Relaxed crystal structures

CsCoSe2 (Immm), relaxed in r2SCAN+rVV10:
{"group": "Immm", "cell": {"a": 5.569, "b": 7.227, "c": 12.11}, "sites": [["Cs", "4i", 0, 0, 0.3308], ["Co", "4e", 0.2527, 0, 0], ["Se", "4g", 0, 0.2535, 0], ["Se", "4j", 0.5, 0, 0.1548]]}

CsCoO2 (Fd-3m), relaxed in r2SCAN+rVV10:
{"group": "Fd-3m", "origin": 2, "cell": {"a": 8.357}, "sites": [["Cs", "8a", 0.125, 0.125, 0.125], ["Co", "8b", 0.375, 0.375, 0.375], ["O", "16d", 0.5, 0.5, 0.5]]}

Cs2Co2O5 (Cmce), relaxed in r2SCAN+rVV10:
{"group": "Cmce", "cell": {"a": 5.958, "b": 15.009, "c": 7.826}, "sites": [["Cs", "8f", 0, 0.1343, 0.6013], ["Co", "8f", 0, 0.0993, 0.1238], ["O", "4a", 0, 0, 0], ["O", "8e", 0.25, 0.0988, 0.25], ["O", "8f", 0, 0.1843, 0.979]]}

CsCoFeO4 (I-4), relaxed in r2SCAN+rVV10:
{"group": "I-4", "cell": {"a": 5.761, "c": 8.133}, "sites": [["Cs", "2d", 0, 0.5, 0.75], ["Fe", "2a", 0, 0, 0], ["Co", "2c", 0, 0.5, 0.25], ["O", "8g", 0.0465, 0.2524, 0.1248]]}

CsCoFeO4 (I-4), relaxed in HSE06:
{"group": "I-4", "cell": {"a": 5.818, "c": 8.229}, "sites": [["Cs", "2d", 0, 0.5, 0.75], ["Fe", "2a", 0, 0, 0], ["Co", "2c", 0, 0.5, 0.25], ["O", "8g", 0.0341, 0.2544, 0.1266]]}

CsCoFeO4 (I-4), relaxed in r2SCAN+rVV10:
{"group": "I-4", "cell": {"a": 5.833, "c": 8.116}, "sites": [["Cs", "2d", 0, 0.5, 0.75], ["Fe", "2a", 0, 0, 0], ["Co", "2c", 0, 0.5, 0.25], ["O", "8g", 0.0763, 0.2601, 0.1243]]}

Cs3Co2Fe2O8 (P-4), relaxed in r2SCAN+rVV10:
{"group": "P-4", "cell": {"a": 5.791, "c": 8.371}, "sites": [["Cs", "1b", 0, 0, 0.5], ["Cs", "2g", 0, 0.5, 0.7955], ["Co", "1a", 0, 0, 0], ["Co", "1d", 0.5, 0.5, 0.5], ["Fe", "2g", 0, 0.5, 0.2504], ["O", "4h", 0.0457, 0.2435, 0.1337], ["O", "4h", 0.5494, 0.7514, 0.6185]]}

Cs2CoMnO4 (I-4), relaxed in r2SCAN+rVV10:
{"group": "I-4", "cell": {"a": 5.942, "c": 8.045}, "sites": [["Cs", "2d", 0, 0.5, 0.75], ["Cs", "2b", 0, 0, 0.5], ["Mn", "2a", 0, 0, 0], ["Co", "2c", 0, 0.5, 0.25], ["O", "8g", 0.0723, 0.2553, 0.124]]}

Cs4Co2Fe2O9 (P-3), relaxed in r2SCAN+rVV10:
{"group": "P-3", "cell": {"a": 5.746, "c": 12.227}, "sites": [["Cs", "2d", "1/3", "2/3", 0.9454], ["Cs", "2d", "1/3", "2/3", 0.623], ["Fe", "2c", 0, 0, 0.1504], ["Co", "2d", "1/3", "2/3", 0.2467], ["O", "1a", 0, 0, 0], ["O", "6g", 0.2433, 0.3401, 0.192], ["O", "2d", "1/3", "2/3", 0.3872]]}
